Relaxed structures: Im-3m V(100) on P4/mmm CoPt(001)

4 cells of V(100) on 5 of CoPt(001), with [010] along [120]; the film is strained by +0.3% and +0.3% in the plane and −0.2% along its normal. The learned potential PET-MAD placed the film on the substrate, for up to three pairs of terminations. DFT then relaxed up to 6 Å on each side of the interface, with the rest of the substrate held and the rest of the film rigid, and the same atoms of each slab alone.

The interface (Co20Pt20V32), relaxed in r2SCAN+rVV10:
72
Lattice="2.6719 5.3438 0 -5.3438 2.6719 0 0 0 38.4" pbc="T T F"
Co 0 0 6.582
Co -2.672 2.672 6.582
Co 0 2.672 6.582
Co -2.672 5.344 6.582
Co 0 5.344 6.582
Pt -1.336 1.336 8.438
Pt -4.008 4.008 8.438
Pt -1.336 4.008 8.438
Pt 1.336 4.008 8.438
Pt -1.336 6.68 8.438
Co 0 0 10.294
Co -2.672 2.672 10.294
Co 0 2.672 10.294
Co -2.672 5.344 10.294
Co 0 5.344 10.294
Pt -1.336 1.336 12.149
Pt -4.008 4.008 12.149
Pt -1.336 4.008 12.149
Pt 1.336 4.008 12.149
Pt -1.336 6.68 12.149
Co 0 0 14.005
Co -2.672 2.672 14.005
Co 0 2.672 14.005
Co -2.672 5.344 14.005
Co 0 5.344 14.005
Pt -1.337 6.68 15.791
Pt -1.33 1.329 15.861
Pt -4.002 4.015 15.858
Pt -1.343 4.002 15.858
Pt 1.329 4.016 15.861
Co -2.743 2.574 17.7
Co -0.001 2.673 17.689
Co -2.604 5.444 17.7
Co -0.107 5.418 17.703
Co -2.567 7.943 17.703
Pt -1.307 1.304 19.43
Pt -3.975 4.04 19.442
Pt -1.372 3.979 19.442
Pt 1.304 4.043 19.43
Pt -1.338 6.682 19.931
V -2.05 2.22 21.589
V -4.91 3.293 21.588
V -0.437 4.729 21.588
V -3.296 5.802 21.59
V -1.336 6.684 23.008
V 0 2.676 23.096
V -2.672 4.012 23.103
V 1.336 5.348 23.12
V -2.017 2.025 24.558
V -4.686 3.332 24.557
V -0.656 4.694 24.557
V -3.324 6.002 24.558
V 0.002 2.678 26.077
V -2.67 4.014 26.064
V 1.338 5.35 26.073
V -1.334 6.686 26.066
V -2.002 2.01 27.526
V -4.673 3.346 27.526
V -0.666 4.682 27.526
V -3.337 6.018 27.526
V 0.002 2.677 29.047
V -2.67 4.013 29.047
V 1.338 5.348 29.047
V -1.334 6.684 29.047
V -2.002 2.005 30.543
V -4.674 3.341 30.543
V -0.666 4.676 30.543
V -3.338 6.013 30.543
V 0 2.668 31.872
V -2.671 4.004 31.872
V 1.336 5.34 31.872
V -1.336 6.676 31.872

The strained slab of Im-3m V(100) alone (V32), relaxed in r2SCAN+rVV10:
32
Lattice="2.6719 5.3438 0 -5.3438 2.6719 0 0 0 24" pbc="T T F"
V -1.998 2.006 6.995
V -4.67 3.342 6.995
V -0.662 4.678 6.995
V -3.334 6.013 6.995
V 0.007 2.677 8.272
V -2.665 4.013 8.272
V 1.343 5.349 8.272
V -1.329 6.685 8.272
V -1.996 2.012 9.754
V -4.668 3.348 9.754
V -0.66 4.684 9.754
V -3.332 6.02 9.754
V 0.009 2.682 11.275
V -2.663 4.018 11.275
V 1.345 5.354 11.275
V -1.327 6.69 11.275
V -1.995 2.015 12.718
V -4.666 3.351 12.718
V -0.659 4.687 12.718
V -3.33 6.023 12.718
V 0.009 2.681 14.24
V -2.663 4.017 14.24
V 1.345 5.353 14.24
V -1.327 6.689 14.24
V -1.995 2.01 15.735
V -4.667 3.345 15.735
V -0.659 4.681 15.735
V -3.331 6.017 15.735
V 0.007 2.673 17.064
V -2.665 4.009 17.064
V 1.343 5.345 17.064
V -1.329 6.681 17.064

The interface (Co20Pt20V32), relaxed in r2SCAN+rVV10:
72
Lattice="2.6719 5.3438 0 -5.3438 2.6719 0 0 0 38.4" pbc="T T F"
Pt -1.336 1.336 6.768
Pt -4.008 4.008 6.768
Pt -1.336 4.008 6.768
Pt 1.336 4.008 6.768
Pt -1.336 6.68 6.768
Co 0 0 8.623
Co -2.672 2.672 8.623
Co 0 2.672 8.623
Co -2.672 5.344 8.623
Co 0 5.344 8.623
Pt -1.336 1.336 10.479
Pt -4.008 4.008 10.479
Pt -1.336 4.008 10.479
Pt 1.336 4.008 10.479
Pt -1.336 6.68 10.479
Co 0 0 12.334
Co -2.672 2.672 12.334
Co 0 2.672 12.334
Co -2.672 5.344 12.334
Co 0 5.344 12.334
Pt -1.336 1.336 14.19
Pt -4.008 4.008 14.19
Pt -1.336 4.008 14.19
Pt 1.336 4.008 14.19
Pt -1.336 6.68 14.19
Co 0 -0.001 16.021
Co -2.66 2.664 16.04
Co 0.007 2.684 16.04
Co -2.679 5.331 16.04
Co -0.012 5.351 16.04
Pt -1.317 1.326 17.868
Pt -4.017 3.988 17.869
Pt -1.336 4.008 17.931
Pt 1.345 4.026 17.869
Pt -1.355 6.688 17.869
Co -2.598 2.552 19.698
Co 0.118 2.744 19.698
Co -2.792 5.27 19.699
Co -0.071 5.462 19.698
Co 2.671 5.343 19.891
V -1.003 1.767 21.389
V -3.574 3.671 21.388
V 0.902 4.34 21.389
V -1.669 6.244 21.388
V -1.336 4.004 22.788
V -4.007 5.34 22.921
V 0 6.675 22.922
V -2.672 8.012 22.887
V -0.716 2.007 24.351
V -3.332 3.384 24.35
V 0.661 4.623 24.351
V -1.955 6 24.351
V -1.336 4.003 25.84
V -4.007 5.339 25.848
V 0 6.675 25.849
V -2.671 8.011 25.875
V -0.667 1.999 27.3
V -3.339 3.335 27.3
V 0.668 4.67 27.3
V -2.003 6.006 27.3
V -1.336 4.001 28.821
V -4.008 5.337 28.821
V 0 6.673 28.821
V -2.672 8.008 28.821
V -0.668 1.993 30.316
V -3.34 3.329 30.316
V 0.668 4.665 30.316
V -2.004 6.001 30.316
V -1.337 3.992 31.646
V -4.009 5.328 31.646
V -0.002 6.664 31.646
V -2.673 8 31.646
